Relaxed crystal structures

Gd5Rh3 (P63/mcm), relaxed in r2SCAN:
{"group": "P6_3/mcm", "cell": {"a": 8.282, "c": 6.416}, "sites": [["Gd", "4d", "1/3", "2/3", 0], ["Gd", "6g", 0.2536, 0, 0.25], ["Rh", "6g", 0.6061, 0, 0.25]]}

Gd5Sn3 (P63/mcm), relaxed in r2SCAN:
{"group": "P6_3/mcm", "cell": {"a": 9.149, "c": 6.562}, "sites": [["Gd", "4d", "1/3", "2/3", 0], ["Gd", "6g", 0.2598, 0, 0.25], ["Sn", "6g", 0.6161, 0, 0.25]]}

Ti5Sn3 (P63/mcm), relaxed in r2SCAN:
{"group": "P6_3/mcm", "cell": {"a": 8.04, "c": 5.426}, "sites": [["Ti", "4d", "1/3", "2/3", 0], ["Ti", "6g", 0.2441, 0, 0.25], ["Sn", "6g", 0.6088, 0, 0.25]]}

Rh5Sn3 (P63/mcm), relaxed in r2SCAN:
{"group": "P6_3/mcm", "cell": {"a": 7.705, "c": 5.446}, "sites": [["Rh", "4d", "1/3", "2/3", 0], ["Rh", "6g", 0.3088, 0, 0.25], ["Sn", "6g", 0.6424, 0, 0.25]]}

Rh5Sn3 (P63/mcm), relaxed in PBE:
{"group": "P6_3/mcm", "cell": {"a": 7.779, "c": 5.498}, "sites": [["Rh", "4d", "1/3", "2/3", 0], ["Rh", "6g", 0.3109, 0, 0.25], ["Sn", "6g", 0.644, 0, 0.25]]}

Sc2Rh3Sn3 (P63/mcm), relaxed in r2SCAN:
{"group": "P6_3/mcm", "cell": {"a": 7.864, "c": 5.696}, "sites": [["Sc", "4d", "1/3", "2/3", 0], ["Rh", "6g", 0.377, 0, 0.25], ["Sn", "6g", 0.7199, 0, 0.25]]}

Sc2Cu3Sn3 (P63/mcm), no spin, relaxed in r2SCAN:
{"group": "P6_3/mcm", "cell": {"a": 7.694, "c": 6.184}, "sites": [["Sc", "4d", "1/3", "2/3", 0], ["Cu", "6g", 0.3527, 0, 0.25], ["Sn", "6g", 0.6917, 0, 0.25]]}

Sc3Rh2Sn3 (P63/mcm), no spin, relaxed in r2SCAN:
{"group": "P6_3/mcm", "cell": {"a": 8.078, "c": 5.58}, "sites": [["Rh", "4d", "1/3", "2/3", 0], ["Sc", "6g", 0.2366, 0, 0.25], ["Sn", "6g", 0.5947, 0, 0.25]]}

Sc3Rh3Sn2 (P63/mcm), no spin, relaxed in r2SCAN:
{"group": "P6_3/mcm", "cell": {"a": 7.801, "c": 5.746}, "sites": [["Sn", "4d", "1/3", "2/3", 0], ["Sc", "6g", 0.2666, 0, 0.25], ["Rh", "6g", 0.6082, 0, 0.25]]}

Hf2Rh3Sn3 (P63/mcm), relaxed in r2SCAN:
{"group": "P6_3/mcm", "cell": {"a": 7.896, "c": 5.722}, "sites": [["Hf", "4d", "1/3", "2/3", 0], ["Rh", "6g", 0.622, 0, 0.25], ["Sn", "6g", 0.2806, 0, 0.25]]}

Pd5Sn3 (P63/mcm), relaxed in r2SCAN:
{"group": "P6_3/mcm", "cell": {"a": 7.821, "c": 5.457}, "sites": [["Pd", "4d", "1/3", "2/3", 0], ["Pd", "6g", 0.2743, 0, 0.25], ["Sn", "6g", 0.6227, 0, 0.25]]}

Lu5Sn3 (P63/mcm), relaxed in r2SCAN:
{"group": "P6_3/mcm", "cell": {"a": 8.716, "c": 6.356}, "sites": [["Lu", "4d", "1/3", "2/3", 0], ["Lu", "6g", 0.2374, 0, 0.25], ["Sn", "6g", 0.6054, 0, 0.25]]}

Sc2Pt3Sn3 (P63/mcm), relaxed in r2SCAN:
{"group": "P6_3/mcm", "cell": {"a": 7.915, "c": 6.026}, "sites": [["Sc", "4d", "1/3", "2/3", 0], ["Pt", "6g", 0.6332, 0, 0.25], ["Sn", "6g", 0.2917, 0, 0.25]]}

Y2Pt3Sn3 (P63/mcm), no spin, relaxed in r2SCAN:
{"group": "P6_3/mcm", "cell": {"a": 8.007, "c": 6.546}, "sites": [["Y", "4d", "1/3", "2/3", 0], ["Pt", "6g", 0.6351, 0, 0.25], ["Sn", "6g", 0.2885, 0, 0.25]]}

Sc2Pd3Sn3 (P63/mcm), relaxed in r2SCAN:
{"group": "P6_3/mcm", "cell": {"a": 7.944, "c": 6.002}, "sites": [["Sc", "4d", "1/3", "2/3", 0], ["Pd", "6g", 0.6395, 0, 0.25], ["Sn", "6g", 0.2989, 0, 0.25]]}

La2Pt3Sn3 (P63/mcm), no spin, relaxed in r2SCAN:
{"group": "P6_3/mcm", "cell": {"a": 7.979, "c": 7.461}, "sites": [["La", "4d", "1/3", "2/3", 0], ["Pt", "6g", 0.6252, 0, 0.25], ["Sn", "6g", 0.2751, 0, 0.25]]}

Ti2Pt3Sn3 (P63/mcm), no spin, relaxed in r2SCAN:
{"group": "P6_3/mcm", "cell": {"a": 7.906, "c": 5.61}, "sites": [["Ti", "4d", "1/3", "2/3", 0], ["Pt", "6g", 0.6361, 0, 0.25], ["Sn", "6g", 0.2965, 0, 0.25]]}

TiPtSn (F-43m), no spin, relaxed in r2SCAN:
{"group": "F-43m", "cell": {"a": 6.188}, "sites": [["Ti", "4a", 0, 0, 0], ["Sn", "4b", 0.5, 0.5, 0.5], ["Pt", "4c", 0.25, 0.25, 0.25]]}

Gd3Sc2Sn3 (P63/mcm), relaxed in r2SCAN:
{"group": "P6_3/mcm", "cell": {"a": 8.89, "c": 6.317}, "sites": [["Sc", "4d", "1/3", "2/3", 0], ["Gd", "6g", 0.2567, 0, 0.25], ["Sn", "6g", 0.607, 0, 0.25]]}

Th5Sn3 (P63/mcm), relaxed in r2SCAN:
{"group": "P6_3/mcm", "cell": {"a": 9.444, "c": 6.483}, "sites": [["Th", "4d", "1/3", "2/3", 0], ["Th", "6g", 0.2552, 0, 0.25], ["Sn", "6g", 0.6137, 0, 0.25]]}
